Relaxed structures from a DFT study of N on O's site in HfO2 (Pca21)

They can include metastable forms and reference structures, such as a clean host or a free molecule. Learned potentials proposed many of the starting structures, and made any amorphous part.

A periodic cell (Hf48NO95, charge +1), relaxed in HSE06:
144
Lattice="-5.245 -10.0681 5.0615 -5.245 5.0341 -10.1229 5.245 -5.0341 -10.1229" pbc="T T T"
Hf -0.185 -1.182 -17.716
O -1.442 -4.813 -16.448
O -1.389 0.215 -16.449
O -0.821 -2.209 -15.926
Hf -2.433 -6.228 -15.189
Hf 0.148 -3.863 -15.183
Hf -2.446 -1.1 -15.17
O -3.814 -5.274 -13.885
O -1.222 -4.848 -13.914
O -3.859 -0.194 -13.915
O -1.214 0.218 -13.903
O -1.905 -7.231 -13.388
O 0.696 -2.853 -13.385
O -1.926 -2.156 -13.381
O -4.547 -7.919 -13.347
O -4.559 -2.932 -13.293
Hf 2.444 -3.867 -12.662
Hf -2.797 -8.902 -12.648
Hf -5.413 -6.255 -12.576
Hf -0.178 -6.206 -12.647
Hf -2.787 -3.84 -12.624
Hf -0.17 -1.163 -12.645
Hf -2.796 1.182 -12.633
O -4.042 -10.273 -11.377
O -1.425 -9.893 -11.379
O -4.022 -5.228 -11.354
O 1.214 -5.216 -11.399
O -1.407 -4.848 -11.377
O 3.839 -4.841 -11.395
O -4.031 -0.192 -11.387
O -1.402 0.197 -11.382
O -0.714 -7.205 -10.852
O 1.916 -2.855 -10.862
O -0.706 -2.161 -10.856
O -3.324 -7.895 -10.834
O -5.949 -7.205 -10.797
O -3.318 -2.86 -10.819
O -5.962 -2.182 -10.848
O -3.323 2.167 -10.835
Hf -2.468 -11.25 -10.111
Hf -5.055 -8.896 -10.106
Hf 0.161 -8.901 -10.144
Hf -2.443 -6.208 -10.098
Hf 2.805 -6.217 -10.138
Hf -5.068 -3.855 -10.103
Hf 0.17 -3.839 -10.142
Hf -2.45 -1.166 -10.113
Hf -5.079 1.172 -10.121
O -3.839 -10.255 -8.85
O 1.422 -5.205 -8.883
O 4.03 -4.858 -8.86
O -1.204 -4.809 -8.857
O -3.834 -0.185 -8.857
O -6.459 0.179 -8.872
O -1.195 0.195 -8.861
O -1.214 -9.883 -8.847
O -3.818 -5.223 -8.824
O -6.449 -4.838 -8.835
O 0.749 -7.869 -8.441
O 3.341 -7.223 -8.354
O -1.919 -12.242 -8.306
O -4.505 -7.885 -8.298
O -7.161 -7.194 -8.277
O -1.844 -7.208 -8.283
O -4.523 -2.862 -8.294
O 0.722 -2.841 -8.345
O -7.162 -2.175 -8.31
O -1.919 -2.17 -8.309
O -4.543 2.169 -8.314
Hf -0.066 -6.166 -7.691
Hf -0.175 -11.259 -7.591
Hf -2.767 -8.885 -7.594
Hf 2.409 -8.881 -7.618
Hf -5.413 -6.206 -7.579
Hf -8.035 -3.861 -7.578
Hf -2.778 -3.867 -7.565
Hf 2.459 -3.84 -7.584
Hf -5.419 -1.167 -7.606
Hf -0.173 -1.179 -7.593
Hf -2.803 1.173 -7.583
O 1.218 -5.111 -6.362
O 1.238 -10.318 -6.315
O -4.017 -10.233 -6.322
O -1.388 -9.866 -6.287
O -9.279 -5.229 -6.322
O -4.066 -5.201 -6.298
O -1.407 -5.057 -6.316
O -6.663 -4.845 -6.31
O -4.047 -0.194 -6.327
O -1.419 0.175 -6.326
N 1.598 -7.714 -5.858
O 0.135 -7.34 -5.918
O -0.702 -12.232 -5.763
O -3.204 -7.87 -5.784
O -5.916 -7.201 -5.764
O -8.567 -2.884 -5.763
O -3.313 -2.894 -5.756
O 1.918 -2.831 -5.769
O -5.946 -2.154 -5.795
O -0.736 -2.223 -5.823
O -3.366 2.179 -5.787
Hf 0.17 -13.934 -5.051
Hf -5.056 -8.892 -5.051
Hf -7.697 -6.212 -5.051
Hf -2.465 -1.176 -5.061
Hf -2.462 -11.261 -5.043
Hf 0.181 -9.12 -4.95
Hf -2.581 -6.134 -4.978
Hf 0.168 -3.853 -5.046
Hf -5.111 -3.833 -5.046
O -3.828 -10.241 -3.789
O -9.083 -5.234 -3.791
O -3.871 -5.196 -3.769
O -6.465 -4.855 -3.783
O -1.239 -4.849 -3.8
O -3.846 -0.185 -3.807
O -1.219 0.186 -3.805
O -1.233 -9.945 -3.725
O -1.858 -7.255 -3.357
O -4.499 -7.861 -3.276
O 0.709 -2.857 -3.258
O -4.539 -2.849 -3.254
O -1.91 -2.163 -3.262
O -1.909 -12.249 -3.239
O -7.16 -7.218 -3.247
Hf -2.785 -8.901 -2.513
Hf -5.439 -6.22 -2.508
Hf -0.165 -6.231 -2.527
Hf -2.787 -3.829 -2.513
Hf -0.167 -1.166 -2.53
O -4.043 -10.25 -1.263
O -4.035 -5.229 -1.266
O -1.411 -4.863 -1.277
O -1.414 -9.884 -1.231
O -3.328 -2.858 -0.755
O -3.337 -7.887 -0.737
O -5.971 -7.22 -0.719
O -0.708 -2.182 -0.744
Hf -2.457 -11.234 0.032
Hf -5.079 -8.896 0.005
Hf -2.455 -6.208 0.005
O -3.84 -10.248 1.272
O -3.848 -5.224 1.268
O -4.539 -7.897 1.811

A periodic cell (Hf48NO95, net moment 1 μB), relaxed in HSE06:
144
Lattice="-5.245 -10.0681 5.0615 -5.245 5.0341 -10.1229 5.245 -5.0341 -10.1229" pbc="T T T"
Hf -0.169 -1.175 -17.709
O -1.383 0.22 -16.452
O -1.424 -4.818 -16.445
O -0.694 -2.147 -15.884
Hf -2.459 -6.205 -15.185
Hf 0.164 -3.851 -15.177
Hf -2.422 -1.103 -15.161
O -3.842 -5.225 -13.919
O -1.222 -4.841 -13.919
O -3.835 -0.178 -13.902
O -1.196 0.214 -13.898
O -4.543 -7.901 -13.363
O -1.92 -7.203 -13.371
O 0.702 -2.863 -13.364
O -1.92 -2.157 -13.358
O -4.572 -2.892 -13.317
Hf -2.791 -8.893 -12.651
Hf -0.176 -6.205 -12.652
Hf -2.802 -3.848 -12.65
Hf -5.416 -6.213 -12.637
Hf 2.449 -3.862 -12.648
Hf -0.168 -1.174 -12.639
Hf -2.793 1.185 -12.631
O -4.02 -10.257 -11.386
O -1.404 -9.878 -11.387
O -4.026 -5.225 -11.384
O 1.213 -5.225 -11.388
O -1.408 -4.841 -11.388
O 3.837 -4.847 -11.388
O -4.033 -0.187 -11.378
O -1.409 0.19 -11.377
O -3.321 -7.895 -10.839
O -5.943 -7.194 -10.824
O -0.705 -7.202 -10.84
O -3.323 -2.865 -10.827
O 1.915 -2.868 -10.837
O -5.952 -2.17 -10.828
O -0.701 -2.167 -10.83
O -3.327 2.172 -10.83
Hf -2.453 -11.242 -10.118
Hf -5.058 -8.885 -10.116
Hf 0.164 -8.899 -10.129
Hf -2.449 -6.203 -10.118
Hf 2.796 -6.213 -10.122
Hf -5.074 -3.861 -10.118
Hf 0.168 -3.862 -10.12
Hf -2.453 -1.174 -10.111
Hf -5.078 1.175 -10.114
O -3.834 -10.254 -8.853
O -1.217 -9.876 -8.854
O -3.836 -5.219 -8.855
O 1.407 -5.227 -8.856
O 4.028 -4.85 -8.857
O -6.459 -4.842 -8.852
O -1.215 -4.844 -8.856
O -3.835 -0.188 -8.85
O -6.453 0.173 -8.864
O -1.214 0.19 -8.851
O -1.922 -12.241 -8.309
O -4.529 -7.889 -8.306
O 0.709 -7.895 -8.316
O -7.164 -7.197 -8.297
O -1.911 -7.202 -8.304
O 3.348 -7.218 -8.338
O -4.542 -2.862 -8.305
O 0.704 -2.868 -8.305
O -7.17 -2.168 -8.3
O -1.918 -2.17 -8.302
O -4.539 2.17 -8.304
Hf -0.175 -11.249 -7.589
Hf -2.79 -8.892 -7.585
Hf 2.445 -8.9 -7.629
Hf -5.413 -6.205 -7.585
Hf -0.166 -6.207 -7.591
Hf -8.039 -3.86 -7.583
Hf -2.793 -3.86 -7.584
Hf 2.452 -3.861 -7.592
Hf -5.416 -1.176 -7.586
Hf -0.172 -1.177 -7.585
Hf -2.794 1.175 -7.583
O -4.03 -10.254 -6.321
O 1.213 -10.292 -6.33
O -1.412 -9.888 -6.32
O -9.275 -5.227 -6.324
O -4.026 -5.221 -6.324
O 1.229 -5.233 -6.317
O -1.4 -4.851 -6.325
O -6.649 -4.842 -6.322
O -4.038 -0.184 -6.323
O -1.409 0.186 -6.323
O -0.71 -12.245 -5.774
O -3.317 -7.898 -5.771
N 1.912 -7.877 -5.779
O -5.946 -7.204 -5.776
O -0.674 -7.214 -5.778
O -8.569 -2.875 -5.767
O -3.328 -2.862 -5.778
O 1.922 -2.869 -5.773
O -5.951 -2.16 -5.776
O -0.704 -2.173 -5.773
O -3.327 2.17 -5.774
Hf 0.17 -13.929 -5.054
Hf -2.457 -11.25 -5.051
Hf -5.074 -8.894 -5.052
Hf -7.695 -6.205 -5.054
Hf -2.445 -6.209 -5.052
Hf -5.074 -3.856 -5.056
Hf -2.455 -1.173 -5.055
Hf 0.149 -8.928 -5.048
Hf 0.172 -3.858 -5.05
O -3.843 -10.262 -3.791
O -1.234 -9.898 -3.777
O -9.083 -5.224 -3.793
O -3.834 -5.222 -3.801
O -6.459 -4.845 -3.794
O -1.211 -4.85 -3.794
O -3.842 -0.187 -3.795
O -1.219 0.188 -3.795
O -1.918 -12.247 -3.241
O -4.54 -7.9 -3.245
O -7.163 -7.204 -3.246
O -1.922 -7.207 -3.247
O -4.542 -2.863 -3.248
O 0.706 -2.858 -3.247
O -1.92 -2.171 -3.249
Hf -2.795 -8.899 -2.522
Hf -5.415 -6.211 -2.527
Hf -0.169 -6.216 -2.517
Hf -2.792 -3.861 -2.527
Hf -0.172 -1.172 -2.527
O -4.031 -10.26 -1.261
O -1.409 -9.879 -1.255
O -4.031 -5.224 -1.273
O -1.411 -4.848 -1.265
O -3.33 -7.902 -0.714
O -5.949 -7.204 -0.716
O -3.329 -2.869 -0.716
O -0.704 -2.175 -0.728
Hf -2.452 -11.243 0.012
Hf -5.077 -8.895 0.007
Hf -2.453 -6.215 0.002
O -3.854 -5.235 1.25
O -3.838 -10.256 1.268
O -4.545 -7.905 1.819

A periodic cell (Hf48NO95, charge -1), relaxed in HSE06:
144
Lattice="-5.245 -10.0681 5.0615 -5.245 5.0341 -10.1229 5.245 -5.0341 -10.1229" pbc="T T T"
Hf -0.131 -1.141 -17.68
O -1.418 -4.863 -16.444
O -1.44 0.173 -16.445
O -0.728 -2.2 -15.895
Hf -2.457 -6.226 -15.161
Hf 0.169 -3.864 -15.175
Hf -2.451 -1.183 -15.176
O -3.836 -5.213 -13.918
O -1.218 -4.84 -13.912
O -3.839 -0.188 -13.916
O -1.214 0.18 -13.917
O -4.531 -7.879 -13.409
O -1.912 -7.199 -13.36
O -4.541 -2.858 -13.37
O 0.692 -2.87 -13.358
O -1.923 -2.166 -13.356
Hf 2.449 -3.853 -12.651
Hf -2.788 1.171 -12.653
Hf -2.828 -8.943 -12.622
Hf -5.411 -6.222 -12.644
Hf -0.18 -6.216 -12.644
Hf -2.795 -3.858 -12.648
Hf -0.168 -1.171 -12.643
N -4.002 -10.261 -11.386
O -1.347 -9.844 -11.393
O -4.038 -5.205 -11.388
O 1.215 -5.22 -11.383
O -1.409 -4.835 -11.382
O 3.839 -4.846 -11.391
O -4.029 -0.186 -11.383
O -1.408 0.191 -11.384
O -5.958 -7.219 -10.861
O -3.332 -7.843 -10.848
O -0.689 -7.183 -10.813
O -3.328 -2.856 -10.834
O 1.917 -2.863 -10.834
O -5.95 -2.169 -10.842
O -0.704 -2.166 -10.826
O -3.324 2.17 -10.843
Hf -2.49 -11.202 -10.157
Hf -5.045 -8.933 -10.141
Hf 0.175 -8.894 -10.121
Hf -2.449 -6.2 -10.114
Hf 2.801 -6.212 -10.107
Hf -5.076 -3.856 -10.117
Hf 0.172 -3.862 -10.118
Hf -2.452 -1.171 -10.113
Hf -5.071 1.185 -10.107
O -1.227 -9.87 -8.862
O -3.836 -5.214 -8.855
O 1.407 -5.224 -8.853
O -6.456 -4.852 -8.861
O 4.031 -4.833 -8.854
O -3.834 -0.185 -8.851
O -6.457 0.183 -8.855
O -1.211 0.187 -8.853
O -3.837 -10.262 -8.808
O -1.211 -4.833 -8.845
O -1.926 -12.237 -8.291
O -4.527 -7.893 -8.298
O 0.695 -7.902 -8.299
O -7.163 -7.205 -8.31
O -1.922 -7.192 -8.298
O 3.312 -7.217 -8.323
O -4.541 -2.862 -8.306
O 0.704 -2.863 -8.307
O -7.161 -2.177 -8.318
O -1.923 -2.167 -8.301
O -4.536 2.172 -8.301
Hf -0.189 -11.243 -7.596
Hf -2.796 -8.888 -7.58
Hf 2.453 -8.889 -7.582
Hf -5.409 -6.217 -7.593
Hf -0.172 -6.21 -7.586
Hf -8.041 -3.864 -7.6
Hf -2.794 -3.857 -7.583
Hf 2.454 -3.864 -7.587
Hf -5.421 -1.176 -7.583
Hf -0.169 -1.175 -7.586
Hf -2.798 1.185 -7.575
O -9.273 -5.223 -6.353
O -4.034 -10.254 -6.305
O 1.202 -10.26 -6.325
O -1.411 -9.876 -6.321
O -4.032 -5.225 -6.324
O 1.203 -5.222 -6.322
O -6.653 -4.845 -6.333
O -1.412 -4.844 -6.319
O -4.035 -0.202 -6.325
O -1.407 0.182 -6.328
O -0.709 -12.235 -5.781
O -3.324 -7.898 -5.763
O 1.908 -7.9 -5.776
O -5.944 -7.207 -5.784
O -0.707 -7.204 -5.773
O -8.573 -2.864 -5.8
O -3.328 -2.867 -5.772
O 1.909 -2.862 -5.78
O -5.95 -2.179 -5.776
O -0.708 -2.173 -5.778
O -3.315 2.131 -5.746
Hf 0.171 -13.93 -5.07
Hf -2.451 -11.244 -5.054
Hf 0.169 -8.901 -5.058
Hf -7.694 -6.206 -5.067
Hf -2.45 -6.209 -5.053
Hf -5.08 -3.864 -5.052
Hf 0.169 -3.859 -5.057
Hf -2.457 -1.172 -5.058
Hf -5.075 -8.892 -5.049
O -9.088 -5.218 -3.852
O -3.835 -10.256 -3.788
O -1.213 -9.883 -3.79
O -3.833 -5.222 -3.794
O -6.459 -4.862 -3.803
O -1.213 -4.846 -3.791
O -3.84 -0.198 -3.79
O -1.216 0.189 -3.8
O -7.16 -7.208 -3.255
O -1.916 -2.174 -3.253
O -1.923 -12.237 -3.246
O -4.536 -7.897 -3.245
O -1.917 -7.202 -3.241
O -4.54 -2.87 -3.242
O 0.708 -2.863 -3.25
Hf -2.791 -8.895 -2.523
Hf -5.413 -6.204 -2.524
Hf -0.167 -6.206 -2.523
Hf -2.79 -3.859 -2.524
Hf -0.171 -1.173 -2.536
O -4.033 -10.253 -1.267
O -1.41 -9.878 -1.261
O -4.009 -5.231 -1.265
O -1.4 -4.84 -1.261
O -3.328 -7.896 -0.716
O -5.962 -7.202 -0.735
O -3.324 -2.862 -0.721
O -0.7 -2.169 -0.725
Hf -2.444 -11.251 -0.001
Hf -5.083 -8.883 -0.003
Hf -2.45 -6.204 0.004
O -3.838 -10.256 1.252
O -3.838 -5.219 1.265
O -4.544 -7.894 1.803

A periodic cell (Hf48NO95, charge +1), relaxed in DD-r2SCAN (21.2% exact exchange):
144
Lattice="-5.2256 -10.0338 5.043 -5.2256 5.0169 -10.086 5.2256 -5.0169 -10.086" pbc="T T T"
Hf -0.183 -1.177 -17.656
O -1.432 -4.792 -16.391
O -1.375 0.22 -16.394
O -0.812 -2.195 -15.86
Hf -2.424 -6.206 -15.136
Hf 0.147 -3.852 -15.132
Hf -2.437 -1.09 -15.119
O -1.225 -4.827 -13.867
O -3.852 -0.199 -13.868
O -1.216 0.223 -13.857
O -3.808 -5.263 -13.839
O -4.537 -7.9 -13.29
O -1.904 -7.2 -13.331
O 0.687 -2.852 -13.328
O -1.925 -2.142 -13.324
O -4.55 -2.932 -13.235
Hf -2.785 -8.875 -12.606
Hf -0.176 -6.184 -12.605
Hf 2.436 -3.857 -12.62
Hf -2.775 -3.83 -12.582
Hf -0.169 -1.158 -12.603
Hf -2.785 1.176 -12.591
Hf -5.391 -6.231 -12.535
O 1.218 -5.206 -11.362
O 3.833 -4.819 -11.358
O -4.019 -10.244 -11.34
O -1.412 -9.855 -11.343
O -3.999 -5.216 -11.318
O -1.394 -4.827 -11.34
O -4.008 -0.197 -11.35
O -1.388 0.202 -11.345
O -3.304 -7.877 -10.786
O -0.704 -7.174 -10.804
O -3.298 -2.858 -10.772
O 1.916 -2.855 -10.814
O -5.932 -2.167 -10.798
O -0.696 -2.147 -10.808
O -3.304 2.152 -10.787
O -5.919 -7.173 -10.749
Hf -2.459 -11.211 -10.079
Hf -5.036 -8.868 -10.074
Hf 0.161 -8.874 -10.113
Hf -2.434 -6.186 -10.065
Hf 2.793 -6.194 -10.106
Hf -5.048 -3.845 -10.071
Hf 0.17 -3.83 -10.108
Hf -2.441 -1.161 -10.08
Hf -5.061 1.165 -10.088
O 1.412 -5.193 -8.856
O -3.832 -10.227 -8.823
O -1.216 -9.845 -8.821
O -3.81 -5.21 -8.797
O -6.432 -4.817 -8.808
O -1.205 -4.79 -8.828
O 4.009 -4.836 -8.833
O -3.828 -0.191 -8.829
O -6.444 0.185 -8.842
O -1.199 0.2 -8.833
O 0.738 -7.851 -8.403
O -1.918 -12.194 -8.268
O -4.495 -7.866 -8.259
O 3.322 -7.191 -8.316
O -4.512 -2.859 -8.255
O 0.714 -2.839 -8.306
O -7.142 -2.16 -8.271
O -1.917 -2.156 -8.271
O -4.533 2.154 -8.275
O -7.141 -7.162 -8.238
O -1.844 -7.177 -8.244
Hf -0.067 -6.147 -7.663
Hf -0.174 -11.22 -7.568
Hf -2.756 -8.859 -7.571
Hf 2.4 -8.855 -7.597
Hf -5.392 -6.183 -7.556
Hf -8.005 -3.851 -7.555
Hf 2.452 -3.83 -7.563
Hf -5.398 -1.162 -7.581
Hf -0.171 -1.173 -7.57
Hf -2.792 1.166 -7.56
Hf -2.766 -3.856 -7.541
O 1.239 -10.285 -6.298
O -3.995 -10.205 -6.303
O -1.377 -9.831 -6.272
O -9.236 -5.218 -6.303
O -4.041 -5.19 -6.281
O 1.222 -5.099 -6.343
O -1.392 -5.03 -6.295
O -6.63 -4.823 -6.292
O -4.025 -0.199 -6.309
O -1.406 0.181 -6.307
O 0.122 -7.304 -5.882
O -3.187 -7.853 -5.754
N 1.593 -7.691 -5.827
O -0.726 -2.207 -5.794
O -5.916 -2.14 -5.765
O -3.347 2.164 -5.757
O -0.692 -12.183 -5.734
O -5.888 -7.169 -5.735
O -8.529 -2.881 -5.734
O -3.293 -2.892 -5.727
O 1.918 -2.83 -5.739
Hf 0.17 -13.889 -5.037
Hf -2.455 -11.223 -5.029
Hf -5.038 -8.864 -5.038
Hf -7.669 -6.19 -5.038
Hf -2.565 -6.115 -4.966
Hf -5.09 -3.824 -5.033
Hf 0.167 -3.843 -5.033
Hf -2.456 -1.171 -5.047
Hf 0.176 -9.091 -4.938
O -3.822 -10.214 -3.78
O -9.056 -5.222 -3.782
O -3.86 -5.187 -3.763
O -6.447 -4.834 -3.774
O -1.239 -4.828 -3.789
O -3.839 -0.192 -3.798
O -1.222 0.19 -3.796
O -1.237 -9.906 -3.718
O -4.488 -7.844 -3.256
O -1.857 -7.224 -3.335
O -1.907 -12.199 -3.219
O -7.14 -7.187 -3.227
O -4.528 -2.85 -3.233
O 0.7 -2.856 -3.238
O -1.909 -2.15 -3.242
Hf -2.775 -8.875 -2.507
Hf -5.417 -6.198 -2.504
Hf -0.161 -6.209 -2.52
Hf -2.775 -3.82 -2.509
Hf -0.165 -1.161 -2.525
O -4.019 -10.223 -1.262
O -4.011 -5.218 -1.268
O -1.397 -4.842 -1.275
O -1.4 -9.845 -1.232
O -3.317 -7.869 -0.726
O -5.942 -7.189 -0.709
O -3.308 -2.858 -0.743
O -0.698 -2.168 -0.733
Hf -2.448 -11.195 0.027
Hf -5.06 -8.869 0.001
Hf -2.446 -6.186 0.001
O -3.832 -10.22 1.262
O -3.841 -5.214 1.257
O -4.528 -7.879 1.813

A periodic cell (Hf48NO95, net moment 1 μB), relaxed in DD-r2SCAN (21.2% exact exchange):
144
Lattice="-5.2256 -10.0338 5.043 -5.2256 5.0169 -10.086 5.2256 -5.0169 -10.086" pbc="T T T"
Hf -0.168 -1.169 -17.647
O -1.412 -4.796 -16.389
O -1.371 0.225 -16.396
O -0.684 -2.131 -15.815
Hf -2.45 -6.183 -15.133
Hf 0.163 -3.84 -15.125
Hf -2.413 -1.096 -15.107
O -3.836 -5.214 -13.871
O -1.226 -4.818 -13.872
O -3.829 -0.183 -13.854
O -1.199 0.22 -13.85
O -4.533 -7.881 -13.305
O -1.92 -7.17 -13.313
O -4.563 -2.89 -13.258
O 0.692 -2.861 -13.305
O -1.92 -2.141 -13.299
Hf -2.78 -8.864 -12.608
Hf -5.396 -6.19 -12.594
Hf -0.175 -6.182 -12.609
Hf 2.44 -3.851 -12.605
Hf -2.791 -3.837 -12.607
Hf -0.167 -1.168 -12.595
Hf -2.782 1.179 -12.588
O 1.216 -5.213 -11.35
O -3.997 -10.227 -11.348
O -1.391 -9.838 -11.349
O -4.004 -5.213 -11.346
O -1.395 -4.818 -11.35
O 3.831 -4.824 -11.35
O -4.011 -0.192 -11.34
O -1.396 0.195 -11.339
O -3.302 -7.875 -10.79
O -5.915 -7.162 -10.775
O -0.696 -7.169 -10.792
O -3.305 -2.863 -10.778
O 1.914 -2.866 -10.788
O -5.924 -2.154 -10.779
O -0.692 -2.152 -10.78
O -3.309 2.157 -10.781
Hf -2.445 -11.202 -10.084
Hf -5.04 -8.856 -10.082
Hf 0.163 -8.87 -10.095
Hf -2.441 -6.179 -10.084
Hf 2.785 -6.19 -10.088
Hf 0.167 -3.851 -10.086
Hf -5.056 -3.849 -10.085
Hf -2.445 -1.168 -10.077
Hf -5.06 1.169 -10.08
O -3.828 -10.225 -8.824
O -1.221 -9.837 -8.825
O -3.83 -5.207 -8.826
O 1.394 -5.215 -8.827
O -6.444 -4.82 -8.823
O -1.219 -4.822 -8.827
O 4.005 -4.828 -8.828
O -3.829 -0.193 -8.821
O -6.437 0.178 -8.835
O -1.218 0.195 -8.822
O -1.922 -12.192 -8.269
O -4.519 -7.869 -8.266
O 0.699 -7.875 -8.277
O -7.144 -7.165 -8.257
O -1.911 -7.17 -8.264
O 3.329 -7.186 -8.299
O -4.532 -2.859 -8.265
O 0.695 -2.865 -8.265
O -7.151 -2.153 -8.26
O -1.918 -2.155 -8.262
O -4.529 2.155 -8.264
Hf -0.174 -11.209 -7.564
Hf -2.78 -8.864 -7.56
Hf 2.436 -8.872 -7.604
Hf -5.392 -6.181 -7.56
Hf -0.166 -6.184 -7.566
Hf -8.009 -3.849 -7.558
Hf -2.782 -3.849 -7.56
Hf 2.443 -3.85 -7.567
Hf -5.396 -1.17 -7.561
Hf -0.171 -1.171 -7.56
Hf -2.783 1.169 -7.559
O 1.215 -10.262 -6.311
O -4.008 -10.225 -6.301
O -1.401 -9.849 -6.301
O -9.233 -5.214 -6.304
O -4.004 -5.21 -6.305
O 1.232 -5.22 -6.298
O -6.617 -4.82 -6.303
O -1.388 -4.828 -6.305
O -4.016 -0.189 -6.303
O -1.397 0.191 -6.303
O -0.702 -12.195 -5.743
O -3.299 -7.879 -5.74
N 1.914 -7.858 -5.747
O -5.918 -7.172 -5.745
O -0.666 -7.182 -5.747
O -8.532 -2.872 -5.736
O -3.31 -2.86 -5.747
O 1.921 -2.867 -5.742
O -0.696 -2.158 -5.743
O -5.923 -2.145 -5.745
O -3.308 2.155 -5.743
Hf 0.168 -13.884 -5.039
Hf -2.45 -11.21 -5.035
Hf -5.057 -8.865 -5.036
Hf 0.146 -8.9 -5.031
Hf -7.667 -6.182 -5.039
Hf -2.437 -6.186 -5.037
Hf -5.057 -3.844 -5.041
Hf 0.171 -3.847 -5.034
Hf -2.448 -1.167 -5.039
O -3.837 -10.232 -3.781
O -1.237 -9.859 -3.767
O -9.057 -5.213 -3.782
O -3.828 -5.21 -3.791
O -6.443 -4.823 -3.784
O -1.215 -4.827 -3.784
O -3.836 -0.191 -3.785
O -1.223 0.194 -3.784
O -1.918 -12.197 -3.22
O -4.53 -7.88 -3.223
O -7.143 -7.172 -3.224
O -1.922 -7.175 -3.225
O -4.532 -2.86 -3.226
O 0.697 -2.856 -3.225
O -1.919 -2.156 -3.228
Hf -2.785 -8.87 -2.516
Hf -5.394 -6.187 -2.521
Hf -0.168 -6.192 -2.511
Hf -2.781 -3.85 -2.521
Hf -0.171 -1.166 -2.521
O -4.009 -10.231 -1.26
O -1.396 -9.839 -1.255
O -4.008 -5.212 -1.272
O -1.398 -4.826 -1.264
O -3.311 -7.882 -0.702
O -5.921 -7.172 -0.704
O -3.31 -2.867 -0.704
O -0.696 -2.16 -0.716
Hf -2.444 -11.203 0.009
Hf -5.059 -8.867 0.004
Hf -2.445 -6.191 -0.001
O -3.848 -5.223 1.242
O -3.832 -10.226 1.26
O -4.535 -7.885 1.822
